Relaxed structures: Pbam Ru5Si3(010) on R-3c LaAlO3(01-12)

4 cells of Ru5Si3(010) on 3 of LaAlO3(01-12), with [100] along [01-1-1]; the film is strained by +2.1% and −0.1% in the plane and −0.7% along its normal. The learned potential PET-MAD placed the film on the substrate, for up to three pairs of terminations. DFT then relaxed up to 6 Å on each side of the interface, with the rest of the substrate held and the rest of the film rigid, and the same atoms of each slab alone.

The interface (30 Al, 30 La, 90 O, 60 Ru and 36 Si atoms), relaxed in r2SCAN+rVV10:
246
Lattice="5.3394 0 0 0 16.0487 0 0 0 48" pbc="T T F"
O 5.307 0.325 7.013
O 5.307 5.674 7.013
O 5.307 11.024 7.013
La 5.307 2.429 7.285
La 5.307 7.779 7.285
La 5.307 13.129 7.285
O 1.272 3.896 8.806
O 3.967 3.921 8.796
Al 5.299 5.266 8.805
O 1.272 9.245 8.806
O 3.967 9.271 8.796
Al 5.299 10.616 8.805
O 1.272 14.595 8.806
O 3.967 14.62 8.796
Al 5.299 15.966 8.805
O 1.316 1.389 9.046
O 3.975 1.41 9.049
O 1.316 6.739 9.046
O 3.975 6.76 9.049
O 1.316 12.088 9.046
O 3.975 12.109 9.049
Al 2.634 2.71 9.13
Al 2.634 8.059 9.13
Al 2.634 13.409 9.13
La 2.624 0.03 10.745
La 2.624 5.379 10.745
La 2.624 10.729 10.745
O 5.309 5.194 10.777
O 5.309 10.543 10.777
O 5.309 15.893 10.777
La 5.296 2.684 10.87
O 2.642 2.849 10.898
La 5.296 8.033 10.87
O 2.642 8.198 10.898
La 5.296 13.383 10.87
O 2.642 13.548 10.898
O 3.899 1.262 12.618
O 1.229 1.413 12.618
O 3.899 6.612 12.618
O 1.229 6.762 12.618
O 3.899 11.961 12.618
O 1.229 12.112 12.618
Al 5.309 0 12.725
Al 2.639 2.675 12.725
Al 5.309 5.35 12.725
Al 2.639 8.024 12.725
Al 5.309 10.699 12.725
Al 2.639 13.374 12.725
O 4.049 3.937 12.831
O 1.38 4.087 12.831
O 4.049 9.286 12.831
O 1.38 9.437 12.831
O 4.049 14.636 12.831
O 1.38 14.787 12.831
La 2.644 0 14.614
O 5.314 0.15 14.614
O 2.644 2.524 14.614
La 5.314 2.675 14.614
La 2.644 5.35 14.614
O 5.314 5.5 14.614
O 2.644 7.874 14.614
La 5.314 8.024 14.614
La 2.644 10.699 14.614
O 5.314 10.85 14.614
O 2.644 13.223 14.614
La 5.314 13.374 14.614
O 1.239 3.937 16.397
O 3.909 4.087 16.397
O 1.239 9.286 16.397
O 3.909 9.437 16.397
O 1.239 14.636 16.397
O 3.909 14.787 16.397
Al 5.319 0 16.504
Al 2.649 2.675 16.504
Al 5.319 5.35 16.504
Al 2.649 8.024 16.504
Al 5.319 10.699 16.504
Al 2.649 13.374 16.504
O 1.39 1.262 16.61
O 4.06 1.413 16.61
O 1.39 6.612 16.61
O 4.06 6.762 16.61
O 1.39 11.961 16.61
O 4.06 12.112 16.61
La 2.654 0 18.393
La 5.324 2.675 18.393
O 2.654 2.825 18.393
O 5.324 5.199 18.393
La 2.654 5.35 18.393
La 5.324 8.024 18.393
O 2.654 8.175 18.393
O 5.324 10.549 18.393
La 2.654 10.699 18.393
La 5.324 13.374 18.393
O 2.654 13.524 18.393
O 5.324 15.898 18.393
O 3.919 1.262 20.177
O 1.249 1.413 20.177
Al 2.663 2.679 20.247
O 3.919 6.612 20.177
O 1.249 6.762 20.177
O 3.919 11.961 20.177
O 1.249 12.112 20.177
Al 5.329 5.349 20.276
Al 2.661 8.037 20.255
Al 5.328 10.705 20.298
Al 2.661 13.369 20.275
Al 5.329 16.038 20.298
O 4.069 3.945 20.353
O 1.399 4.092 20.372
O 4.07 9.3 20.376
O 1.397 9.45 20.401
O 4.069 14.634 20.403
O 1.404 14.788 20.417
O 2.679 2.554 22.087
La 0.006 2.673 22.1
O 2.671 7.896 22.093
La 0.003 8.042 22.125
O 5.32 0.128 22.224
La 2.676 5.351 22.222
O 5.324 5.452 22.181
O 5.316 10.841 22.246
O 2.665 13.214 22.162
La 0 13.345 22.171
La 2.673 10.672 22.306
La 2.677 16.036 22.274
Al 2.675 2.678 23.856
Al 2.665 8.002 23.868
O 1.33 3.96 23.953
O 4.001 3.975 23.98
O 1.323 9.275 23.968
O 3.996 9.281 23.998
Al 2.657 13.329 23.952
O 1.322 14.675 24.019
O 3.993 14.687 24.043
Al 0.013 0.111 24.147
O 1.346 1.441 24.098
O 4.022 1.46 24.125
Al 0.007 5.343 24.068
O 1.342 6.724 24.079
O 4.002 6.729 24.086
Al 0 10.677 24.272
O 1.304 12.111 24.254
O 4.023 12.118 24.262
La 5.336 2.793 25.702
La 5.32 7.845 25.703
La 5.308 13.62 25.746
O 0.034 0.085 26.024
O 0.035 5.241 25.951
O 0.016 10.219 26.091
Ru 0.187 0.842 27.905
Si 2.744 1.056 27.922
Si 2.814 5.168 27.91
Si 2.73 9.16 27.946
Ru 0.263 5.175 27.953
Ru 0.25 9.606 27.976
Si 2.695 13.223 28.041
Ru 0.142 13.084 28.212
Ru 3.6 3.114 28.718
Ru 3.661 7.185 28.75
Ru 3.355 11.18 28.941
Ru 3.589 15.155 28.951
Si 0.582 3.086 29.293
Si 0.619 7.227 29.317
Si 0.614 15.153 29.428
Si 0.448 11.186 29.589
Ru 1.902 1.157 30.107
Ru 1.937 5.164 30.094
Ru 1.914 9.081 30.162
Ru 1.886 13.214 30.259
Ru 4.617 5.143 30.529
Ru 4.591 1.187 30.564
Ru 4.586 9.154 30.577
Ru 4.54 13.134 30.689
Si 3.319 3.175 31.239
Si 3.315 7.116 31.253
Si 3.336 11.135 31.4
Si 3.327 15.22 31.375
Ru 0.962 3.166 31.707
Ru 0.941 7.124 31.747
Ru 0.975 11.149 31.816
Ru 0.926 15.213 31.779
Ru 2.74 1.148 32.797
Si 0.045 1.175 32.805
Si 0.031 5.133 32.799
Ru 2.746 5.151 32.803
Si 0.042 9.134 32.811
Ru 2.747 9.146 32.815
Si 0.078 13.18 32.845
Ru 2.728 13.193 32.846
Ru 4.525 3.142 33.843
Ru 4.525 7.154 33.843
Ru 4.525 11.166 33.843
Ru 4.525 15.179 33.843
Si 2.086 3.15 34.135
Si 2.086 7.162 34.135
Si 2.086 11.174 34.135
Si 2.086 15.186 34.135
Ru 0.928 1.137 35.001
Ru 0.928 5.149 35.001
Ru 0.928 9.162 35.001
Ru 0.928 13.174 35.001
Ru 3.598 1.136 35.443
Ru 3.598 5.148 35.443
Ru 3.598 9.16 35.443
Ru 3.598 13.173 35.443
Si 4.756 3.146 36.31
Si 4.756 7.158 36.31
Si 4.756 11.17 36.31
Si 4.756 15.182 36.31
Ru 1.849 3.142 36.553
Ru 1.849 7.154 36.553
Ru 1.849 11.167 36.553
Ru 1.849 15.179 36.553
Si 2.732 1.138 37.632
Si 2.732 5.15 37.632
Si 2.732 9.162 37.632
Si 2.732 13.175 37.632
Ru 0.126 1.139 37.713
Ru 0.126 5.151 37.713
Ru 0.126 9.163 37.713
Ru 0.126 13.175 37.713
Ru 3.671 3.143 38.63
Ru 3.671 7.156 38.63
Ru 3.671 11.168 38.63
Ru 3.671 15.18 38.63
Si 0.903 3.145 38.825
Si 0.903 7.157 38.825
Si 0.903 11.169 38.825
Si 0.903 15.181 38.825
Ru 2.058 1.14 39.901
Ru 2.058 5.152 39.901
Ru 2.058 9.164 39.901
Ru 2.058 13.176 39.901
Ru 4.645 1.137 40.302
Ru 4.645 5.149 40.302
Ru 4.645 9.161 40.302
Ru 4.645 13.173 40.302
Si 3.004 3.145 40.967
Si 3.004 7.157 40.967
Si 3.004 11.17 40.967
Si 3.004 15.182 40.967
Ru 0.437 3.142 41.072
Ru 0.437 7.154 41.072
Ru 0.437 11.166 41.072
Ru 0.437 15.178 41.072

The strained slab of Pbam Ru5Si3(010) alone (60 Ru and 36 Si atoms), relaxed in r2SCAN+rVV10:
96
Lattice="5.3394 0 0 0 16.0487 0 0 0 26.88" pbc="T T F"
Si 2.797 1.013 6.906
Si 2.797 5.259 6.906
Si 2.796 9.037 6.906
Si 2.796 13.284 6.906
Ru 0.201 1.153 6.989
Ru 0.201 5.12 6.989
Ru 0.201 9.177 6.989
Ru 0.202 13.145 6.989
Ru 3.411 3.136 7.739
Ru 3.412 11.161 7.737
Ru 3.791 7.149 7.907
Ru 3.792 15.173 7.907
Si 0.857 7.149 8.116
Si 0.858 15.173 8.116
Si 0.499 3.136 8.276
Si 0.499 11.161 8.275
Ru 1.932 1.095 9.096
Ru 1.932 5.176 9.095
Ru 1.932 9.122 9.096
Ru 1.932 13.2 9.096
Ru 4.58 1.21 9.502
Ru 4.58 5.063 9.502
Ru 4.58 9.235 9.501
Ru 4.58 13.087 9.501
Si 3.333 3.137 10.255
Si 3.349 7.15 10.302
Si 3.332 11.162 10.253
Si 3.349 15.174 10.301
Ru 0.976 3.136 10.635
Ru 0.891 7.148 10.602
Ru 0.975 11.16 10.636
Ru 0.891 15.171 10.602
Si 0.056 1.135 11.712
Ru 2.729 1.112 11.717
Si 0.056 5.134 11.712
Ru 2.728 5.164 11.717
Ru 2.729 9.137 11.717
Si 0.055 9.159 11.712
Si 0.054 13.159 11.712
Ru 2.729 13.188 11.717
Ru 4.513 3.134 12.737
Ru 4.513 7.146 12.737
Ru 4.513 11.158 12.737
Ru 4.513 15.17 12.737
Si 2.075 3.141 13.029
Si 2.075 7.153 13.029
Si 2.075 11.166 13.029
Si 2.075 15.178 13.029
Ru 0.916 1.129 13.895
Ru 0.916 5.141 13.895
Ru 0.916 9.153 13.895
Ru 0.916 13.165 13.895
Ru 3.586 1.128 14.337
Ru 3.586 5.14 14.337
Ru 3.586 9.152 14.337
Ru 3.586 13.164 14.337
Si 4.745 3.137 15.204
Si 4.745 7.149 15.204
Si 4.745 11.162 15.204
Si 4.745 15.174 15.204
Ru 1.838 3.134 15.447
Ru 1.838 7.146 15.447
Ru 1.838 11.158 15.447
Ru 1.838 15.17 15.447
Si 2.721 1.13 16.526
Si 2.721 5.142 16.526
Si 2.721 9.154 16.526
Si 2.721 13.166 16.526
Ru 0.114 1.13 16.607
Ru 0.114 5.143 16.607
Ru 0.114 9.155 16.607
Ru 0.114 13.167 16.607
Ru 3.659 3.135 17.523
Ru 3.659 7.147 17.523
Ru 3.659 11.159 17.523
Ru 3.659 15.172 17.523
Si 0.892 3.136 17.718
Si 0.892 7.149 17.718
Si 0.892 11.161 17.718
Si 0.892 15.173 17.718
Ru 2.046 1.131 18.795
Ru 2.046 5.143 18.795
Ru 2.046 9.156 18.795
Ru 2.046 13.168 18.795
Ru 4.634 1.128 19.196
Ru 4.634 5.14 19.196
Ru 4.634 9.152 19.196
Ru 4.634 13.165 19.196
Si 2.993 3.137 19.861
Si 2.993 7.149 19.861
Si 2.993 11.161 19.861
Si 2.993 15.173 19.861
Ru 0.426 3.133 19.966
Ru 0.426 7.145 19.966
Ru 0.426 11.157 19.966
Ru 0.426 15.17 19.966

The interface (30 Al, 30 La, 90 O, 60 Ru and 36 Si atoms), relaxed in r2SCAN+rVV10:
246
Lattice="5.3394 0 0 0 16.0487 0 0 0 48" pbc="T T F"
O 5.307 0.325 6.981
O 5.307 5.674 6.981
O 5.307 11.024 6.981
La 5.307 2.429 7.253
La 5.307 7.779 7.253
La 5.307 13.129 7.253
O 1.272 3.896 8.774
O 3.967 3.921 8.764
Al 5.299 5.266 8.774
O 1.272 9.245 8.774
O 3.967 9.271 8.764
Al 5.299 10.616 8.774
O 1.272 14.595 8.774
O 3.967 14.62 8.764
Al 5.299 15.966 8.774
O 1.316 1.389 9.015
O 3.975 1.41 9.017
O 1.316 6.739 9.015
O 3.975 6.76 9.017
O 1.316 12.088 9.015
O 3.975 12.109 9.017
Al 2.634 2.71 9.098
Al 2.634 8.059 9.098
Al 2.634 13.409 9.098
La 2.624 0.03 10.713
O 5.309 5.194 10.745
La 2.624 5.379 10.713
O 5.309 10.543 10.745
La 2.624 10.729 10.713
O 5.309 15.893 10.745
La 5.296 2.684 10.838
La 5.296 8.033 10.838
La 5.296 13.383 10.838
O 2.642 2.849 10.866
O 2.642 8.198 10.866
O 2.642 13.548 10.866
O 3.899 1.262 12.586
O 1.229 1.413 12.586
O 3.899 6.612 12.586
O 1.229 6.762 12.586
O 3.899 11.961 12.586
O 1.229 12.112 12.586
Al 5.309 0 12.693
Al 2.639 2.675 12.693
Al 5.309 5.35 12.693
Al 2.639 8.024 12.693
Al 5.309 10.699 12.693
Al 2.639 13.374 12.693
O 4.049 3.937 12.799
O 1.38 4.087 12.799
O 4.049 9.286 12.799
O 1.38 9.437 12.799
O 4.049 14.636 12.799
O 1.38 14.787 12.799
La 2.644 0 14.582
O 5.314 0.15 14.582
O 2.644 2.524 14.582
La 5.314 2.675 14.582
La 2.644 5.35 14.582
O 5.314 5.5 14.582
O 2.644 7.874 14.582
La 5.314 8.024 14.582
La 2.644 10.699 14.582
O 5.314 10.85 14.582
O 2.644 13.223 14.582
La 5.314 13.374 14.582
O 1.239 3.937 16.366
O 3.909 4.087 16.366
O 1.239 9.286 16.366
O 3.909 9.437 16.366
O 1.239 14.636 16.366
O 3.909 14.787 16.366
Al 5.319 0 16.472
Al 2.649 2.675 16.472
Al 5.319 5.35 16.472
Al 2.649 8.024 16.472
Al 5.319 10.699 16.472
Al 2.649 13.374 16.472
O 1.39 1.262 16.578
O 4.06 1.413 16.578
O 1.39 6.612 16.578
O 4.06 6.762 16.578
O 1.39 11.961 16.578
O 4.06 12.112 16.578
La 2.654 0 18.361
La 5.324 2.675 18.361
O 2.654 2.825 18.361
O 5.324 5.199 18.361
La 2.654 5.35 18.361
La 5.324 8.024 18.361
O 2.654 8.175 18.361
O 5.324 10.549 18.361
La 2.654 10.699 18.361
La 5.324 13.374 18.361
O 2.654 13.524 18.361
O 5.324 15.898 18.361
O 3.919 1.262 20.145
O 1.249 1.413 20.145
O 3.919 6.612 20.145
O 1.249 6.762 20.145
O 3.919 11.961 20.145
O 1.249 12.112 20.145
Al 2.654 2.669 20.24
Al 2.66 8.036 20.22
Al 5.332 10.697 20.232
Al 2.662 13.378 20.237
Al 5.329 -0.001 20.25
Al 5.326 5.343 20.258
O 4.072 9.297 20.323
O 1.403 9.453 20.328
O 4.057 3.936 20.367
O 1.393 4.081 20.371
O 4.069 14.639 20.36
O 1.401 14.789 20.377
O 2.637 2.464 22.109
La 5.331 2.681 22.108
La 0.002 8.008 22.087
O 2.656 7.971 22.071
O 5.328 10.807 22.131
O 2.677 13.242 22.123
La 0.006 13.379 22.149
O 5.319 0.117 22.169
O 5.335 5.478 22.163
La 2.68 10.692 22.191
La 2.674 16.01 22.239
La 2.655 5.354 22.251
Al 2.649 2.603 23.896
O 1.319 3.97 23.932
O 3.962 3.962 23.882
Al 2.675 8.046 23.862
Al 2.666 13.364 23.927
O 4.014 6.817 24
O 1.324 9.334 23.972
O 4.032 9.345 24.013
Al 0.015 10.659 23.952
O 1.311 14.653 23.979
O 4.032 14.651 24.034
Al 0.002 16.034 24.018
Al 5.304 5.461 24.067
O 1.338 6.785 24.064
O 1.32 12.043 24.109
O 4.018 12.037 24.121
O 1.288 1.368 24.205
O 4.035 1.377 24.192
La 5.302 2.984 25.671
La 0.034 8.032 25.781
O 5.173 5.369 25.899
La 5.306 12.952 25.909
O 0.174 10.469 26.427
O 0.262 15.053 26.838
Ru 4.204 6.194 27.654
Si 1.188 10.414 27.899
Ru 3.801 10.463 27.909
Ru 3.852 14.668 28.043
Ru 3.923 2.474 28.063
Si 1.372 14.741 28.085
Si 1.25 6.341 28.236
Si 1.27 2.477 28.351
Ru 2.794 8.204 28.516
Ru 2.7 12.533 28.557
Ru 2.719 4.497 28.918
Ru 2.713 0.6 28.988
Ru 0.117 8.462 29.124
Ru 0.128 12.498 29.141
Ru 0.119 0.506 29.34
Ru 0.11 4.4 29.313
Si 4.272 6.505 30.115
Ru 1.867 10.441 30.205
Si 4.376 10.486 30.191
Si 4.412 14.456 30.296
Si 4.32 2.465 30.392
Ru 1.862 14.484 30.399
Ru 1.795 6.497 30.515
Ru 1.852 2.51 30.634
Ru 3.592 4.54 31.437
Ru 3.575 8.48 31.355
Si 0.903 8.557 31.401
Si 0.995 12.419 31.379
Ru 3.574 12.454 31.379
Si 0.894 0.392 31.51
Ru 3.583 0.417 31.488
Si 0.818 4.518 31.536
Ru 0.016 6.524 32.523
Ru 0.056 10.491 32.468
Ru 0.06 14.44 32.513
Ru 0.032 2.452 32.57
Si 2.966 10.476 32.84
Si 3 2.459 32.918
Si 2.972 6.493 32.895
Si 2.968 14.461 32.857
Ru 1.748 0.449 33.666
Ru 1.748 4.461 33.666
Ru 1.748 8.473 33.666
Ru 1.748 12.486 33.666
Ru 4.418 0.45 34.108
Ru 4.418 4.462 34.108
Ru 4.418 8.474 34.108
Ru 4.418 12.486 34.108
Si 0.237 2.453 34.975
Si 0.237 6.465 34.975
Si 0.237 10.477 34.975
Si 0.237 14.489 34.975
Ru 2.677 2.456 35.267
Ru 2.677 6.468 35.267
Ru 2.677 10.481 35.267
Ru 2.677 14.493 35.267
Ru 0.915 0.447 36.295
Si 3.574 0.449 36.288
Ru 0.915 4.459 36.295
Si 3.574 4.461 36.288
Ru 0.915 8.471 36.295
Si 3.574 8.473 36.288
Ru 0.915 12.484 36.295
Si 3.574 12.485 36.288
Ru 4.474 2.455 37.341
Ru 4.474 6.467 37.341
Ru 4.474 10.479 37.341
Ru 4.474 14.491 37.341
Si 1.546 2.454 37.718
Si 1.546 6.466 37.718
Si 1.546 10.478 37.718
Si 1.546 14.49 37.718
Ru 2.76 0.448 38.488
Ru 2.76 4.46 38.488
Ru 2.76 8.472 38.488
Ru 2.76 12.485 38.488
Ru 0.102 0.45 38.889
Ru 0.102 4.462 38.889
Ru 0.102 8.474 38.889
Ru 0.102 12.486 38.889
Si 4.161 2.452 39.755
Si 4.161 6.464 39.755
Si 4.161 10.476 39.755
Si 4.161 14.488 39.755
Ru 1.748 2.453 40.178
Ru 1.748 6.465 40.178
Ru 1.748 10.477 40.178
Ru 1.748 14.49 40.178
Ru 3.714 0.444 41.009
Ru 3.714 4.456 41.009
Ru 3.714 8.468 41.009
Ru 3.714 12.48 41.009
Si 0.939 0.446 41.089
Si 0.939 4.458 41.089
Si 0.939 8.47 41.089
Si 0.939 12.482 41.089

The strained slab of Pbam Ru5Si3(010) alone (60 Ru and 36 Si atoms), relaxed in r2SCAN+rVV10:
96
Lattice="5.3394 0 0 0 16.0487 0 0 0 26.88" pbc="T T F"
Ru 3.855 2.434 6.911
Ru 3.855 6.446 6.911
Ru 3.855 10.459 6.911
Ru 3.855 14.471 6.911
Si 1.146 2.434 7.01
Si 1.146 6.446 7.01
Si 1.146 10.458 7.01
Si 1.146 14.471 7.01
Ru 2.692 0.428 7.716
Ru 2.692 4.44 7.716
Ru 2.692 8.452 7.716
Ru 2.692 12.464 7.716
Ru 0.128 0.428 8.067
Ru 0.128 4.44 8.067
Ru 0.128 8.452 8.067
Ru 0.128 12.465 8.067
Si 4.383 2.434 9.158
Si 4.383 6.446 9.158
Si 4.383 10.458 9.158
Si 4.383 14.47 9.158
Ru 1.824 2.434 9.334
Ru 1.824 6.446 9.334
Ru 1.824 10.458 9.334
Ru 1.824 14.471 9.334
Si 0.863 0.428 10.327
Ru 3.574 0.428 10.268
Si 0.863 4.44 10.327
Ru 3.574 4.44 10.268
Si 0.863 8.452 10.327
Ru 3.574 8.452 10.268
Si 0.863 12.465 10.327
Ru 3.574 12.464 10.268
Ru 0.021 2.434 11.401
Ru 0.021 6.446 11.401
Ru 0.021 10.458 11.401
Ru 0.021 14.471 11.401
Si 2.953 2.434 11.746
Si 2.953 6.446 11.746
Si 2.953 10.458 11.746
Si 2.953 14.47 11.746
Ru 1.729 0.428 12.537
Ru 1.729 4.44 12.537
Ru 1.729 8.452 12.537
Ru 1.729 12.464 12.537
Ru 4.399 0.429 12.979
Ru 4.399 4.441 12.979
Ru 4.399 8.453 12.979
Ru 4.399 12.465 12.979
Si 0.219 2.431 13.845
Si 0.219 6.443 13.845
Si 0.219 10.456 13.845
Si 0.219 14.468 13.845
Ru 2.659 2.435 14.137
Ru 2.659 6.447 14.137
Ru 2.659 10.459 14.137
Ru 2.659 14.471 14.137
Ru 0.897 0.426 15.166
Si 3.556 0.427 15.159
Ru 0.897 4.438 15.166
Si 3.556 4.44 15.159
Ru 0.897 8.45 15.166
Si 3.556 8.452 15.159
Ru 0.897 12.462 15.166
Si 3.556 12.464 15.159
Ru 4.455 2.433 16.212
Ru 4.455 6.446 16.212
Ru 4.455 10.458 16.212
Ru 4.455 14.47 16.212
Si 1.528 2.432 16.588
Si 1.528 6.445 16.588
Si 1.528 10.457 16.588
Si 1.528 14.469 16.588
Ru 2.741 0.427 17.358
Ru 2.741 4.439 17.358
Ru 2.741 8.451 17.358
Ru 2.741 12.463 17.358
Ru 0.084 0.428 17.76
Ru 0.084 4.44 17.76
Ru 0.084 8.453 17.76
Ru 0.084 12.465 17.76
Si 4.143 2.43 18.626
Si 4.143 6.443 18.626
Si 4.143 10.455 18.626
Si 4.143 14.467 18.626
Ru 1.729 2.432 19.049
Ru 1.729 6.444 19.049
Ru 1.729 10.456 19.049
Ru 1.729 14.468 19.049
Ru 3.696 0.422 19.879
Ru 3.696 4.435 19.879
Ru 3.696 8.447 19.879
Ru 3.696 12.459 19.879
Si 0.921 0.424 19.96
Si 0.921 4.436 19.96
Si 0.921 8.448 19.96
Si 0.921 12.461 19.96

The interface (30 Al, 30 La, 90 O, 60 Ru and 36 Si atoms), relaxed in r2SCAN+rVV10:
246
Lattice="5.3394 0 0 0 16.0487 0 0 0 48" pbc="T T F"
O 5.307 0.325 6.979
O 5.307 5.674 6.979
O 5.307 11.024 6.979
La 5.307 2.429 7.252
La 5.307 7.779 7.252
La 5.307 13.129 7.252
O 1.272 3.896 8.772
O 3.967 3.921 8.763
Al 5.299 5.266 8.772
O 1.272 9.245 8.772
O 3.967 9.271 8.763
Al 5.299 10.616 8.772
O 1.272 14.595 8.772
O 3.967 14.62 8.763
Al 5.299 15.966 8.772
O 1.316 1.389 9.013
O 3.975 1.41 9.016
O 1.316 6.739 9.013
O 3.975 6.76 9.016
O 1.316 12.088 9.013
O 3.975 12.109 9.016
Al 2.634 2.71 9.097
Al 2.634 8.059 9.097
Al 2.634 13.409 9.097
La 2.624 0.03 10.712
O 5.309 5.194 10.743
La 2.624 5.379 10.712
O 5.309 10.543 10.743
La 2.624 10.729 10.712
O 5.309 15.893 10.743
La 5.296 2.684 10.837
La 5.296 8.033 10.837
La 5.296 13.383 10.837
O 2.642 2.849 10.865
O 2.642 8.198 10.865
O 2.642 13.548 10.865
O 3.899 1.262 12.585
O 1.229 1.413 12.585
O 3.899 6.612 12.585
O 1.229 6.762 12.585
O 3.899 11.961 12.585
O 1.229 12.112 12.585
Al 5.309 0 12.691
Al 2.639 2.675 12.691
Al 5.309 5.35 12.691
Al 2.639 8.024 12.691
Al 5.309 10.699 12.691
Al 2.639 13.374 12.691
O 4.049 3.937 12.797
O 1.38 4.087 12.797
O 4.049 9.286 12.797
O 1.38 9.437 12.797
O 4.049 14.636 12.797
O 1.38 14.787 12.797
La 2.644 0 14.581
O 5.314 0.15 14.581
O 2.644 2.524 14.581
La 5.314 2.675 14.581
La 2.644 5.35 14.581
O 5.314 5.5 14.581
O 2.644 7.874 14.581
La 5.314 8.024 14.581
La 2.644 10.699 14.581
O 5.314 10.85 14.581
O 2.644 13.223 14.581
La 5.314 13.374 14.581
O 1.239 3.937 16.364
O 3.909 4.087 16.364
O 1.239 9.286 16.364
O 3.909 9.437 16.364
O 1.239 14.636 16.364
O 3.909 14.787 16.364
Al 5.319 0 16.47
Al 2.649 2.675 16.47
Al 5.319 5.35 16.47
Al 2.649 8.024 16.47
Al 5.319 10.699 16.47
Al 2.649 13.374 16.47
O 1.39 1.262 16.577
O 4.06 1.413 16.577
O 1.39 6.612 16.577
O 4.06 6.762 16.577
O 1.39 11.961 16.577
O 4.06 12.112 16.577
La 2.654 0 18.36
La 5.324 2.675 18.36
O 2.654 2.825 18.36
O 5.324 5.199 18.36
La 2.654 5.35 18.36
La 5.324 8.024 18.36
O 2.654 8.175 18.36
O 5.324 10.549 18.36
La 2.654 10.699 18.36
La 5.324 13.374 18.36
O 2.654 13.524 18.36
O 5.324 15.898 18.36
O 3.919 1.262 20.143
O 1.249 1.413 20.143
O 3.919 6.612 20.143
O 1.249 6.762 20.143
O 3.919 11.961 20.143
O 1.249 12.112 20.143
Al 5.328 -0.001 20.242
Al 2.661 2.687 20.221
Al 2.668 8.021 20.243
Al 2.661 13.378 20.214
O 4.071 3.952 20.345
Al 5.329 5.356 20.264
Al 5.331 10.689 20.265
O 4.066 14.645 20.321
O 1.396 14.79 20.339
O 1.399 4.103 20.369
O 4.077 9.282 20.369
O 1.411 9.437 20.392
O 5.323 0.107 22.147
O 2.671 2.55 22.059
La 0.002 2.688 22.092
O 2.69 7.864 22.137
La 0.018 8.005 22.14
O 2.672 13.25 22.052
La 0.002 13.369 22.069
La 2.671 0.003 22.189
O 5.318 5.499 22.215
O 5.319 10.821 22.196
La 2.681 5.323 22.265
La 2.681 10.687 22.252
Al 2.659 2.659 23.832
Al 2.661 13.376 23.819
O 1.322 3.928 23.922
Al 2.698 7.982 23.928
O 1.321 14.663 23.921
O 3.985 14.677 23.933
O 1.334 1.382 24.05
O 3.989 1.383 24.045
O 3.995 3.936 23.972
O 1.353 9.326 23.997
O 4.022 9.335 24.031
Al 5.338 16.046 24.034
Al 0.009 10.81 24.13
O 1.33 12.148 24.063
O 4.006 12.154 24.098
Al 0.017 5.313 24.224
O 1.344 6.749 24.223
O 4.059 6.767 24.253
La 5.304 2.471 25.682
La 0.047 8.221 25.713
La 5.312 13.521 25.668
O 5.335 15.946 25.908
O 0.055 10.809 26.007
O 0.059 4.846 26.06
Si 2.83 3.912 27.95
Ru 0.281 11.548 27.871
Si 2.838 11.861 27.937
Ru 0.344 15.926 27.942
Ru 0.228 4.318 27.95
Si 2.939 15.912 27.976
Si 2.927 7.871 28.065
Ru 0.23 7.84 28.35
Si 1.02 1.943 28.945
Si 1.052 13.84 28.919
Ru 3.806 1.922 29.037
Ru 3.811 13.855 29.02
Si 1.279 9.857 29.115
Ru 3.748 9.924 29.136
Ru 3.755 5.843 29.167
Si 1.366 5.92 29.156
Ru 1.978 11.942 30.149
Ru 1.968 3.822 30.158
Ru 2.037 15.914 30.155
Ru 2.088 7.904 30.319
Si 4.531 15.91 30.365
Si 4.453 3.858 30.51
Si 4.487 7.89 30.528
Si 4.479 11.905 30.466
Ru 0.29 13.922 31.233
Ru 0.289 1.847 31.251
Ru 0.318 5.871 31.304
Ru 0.309 9.909 31.297
Ru 2.959 1.858 31.722
Ru 2.956 13.917 31.717
Ru 2.977 5.826 31.766
Ru 2.975 9.957 31.76
Si 1.808 3.851 32.649
Si 1.801 11.925 32.639
Si 1.804 15.909 32.636
Si 1.817 7.889 32.713
Ru 4.718 3.864 32.91
Ru 4.703 7.889 32.907
Ru 4.713 11.916 32.9
Ru 4.703 15.91 32.877
Ru 1.154 1.867 33.94
Si 3.824 1.871 33.939
Ru 1.154 5.879 33.94
Si 3.824 5.883 33.939
Ru 1.154 9.892 33.94
Si 3.824 9.896 33.939
Ru 1.154 13.904 33.94
Si 3.824 13.908 33.939
Ru 2.918 3.889 34.987
Ru 2.918 7.901 34.987
Ru 2.918 11.913 34.987
Ru 2.918 15.925 34.987
Si 0.48 3.881 35.279
Si 0.48 7.893 35.279
Si 0.48 11.905 35.279
Si 0.48 15.918 35.279
Ru 4.661 1.881 36.145
Ru 4.661 5.894 36.145
Ru 4.661 9.906 36.145
Ru 4.661 13.918 36.145
Ru 1.98 1.88 36.601
Ru 1.98 5.892 36.601
Ru 1.98 9.904 36.601
Ru 1.98 13.917 36.601
Si 3.187 3.886 37.415
Si 3.187 7.899 37.415
Si 3.187 11.911 37.415
Si 3.187 15.923 37.415
Ru 0.298 3.89 37.79
Ru 0.298 7.902 37.79
Ru 0.298 11.914 37.79
Ru 0.298 15.926 37.79
Ru 3.801 1.88 38.731
Ru 3.801 5.892 38.731
Ru 3.801 9.904 38.731
Ru 3.801 13.916 38.731
Si 1.09 1.884 38.793
Si 1.09 5.896 38.793
Si 1.09 9.908 38.793
Si 1.09 13.921 38.793
Ru 2.159 3.888 40.018
Ru 2.159 7.9 40.018
Ru 2.159 11.912 40.018
Ru 2.159 15.924 40.018
Si 4.629 3.883 40.135
Si 4.629 7.895 40.135
Si 4.629 11.907 40.135
Si 4.629 15.919 40.135
Ru 0.265 1.877 40.965
Ru 0.265 5.889 40.965
Ru 0.265 9.901 40.965
Ru 0.265 13.913 40.965
Ru 3.011 1.887 41.146
Ru 3.011 5.9 41.146
Ru 3.011 9.912 41.146
Ru 3.011 13.924 41.146
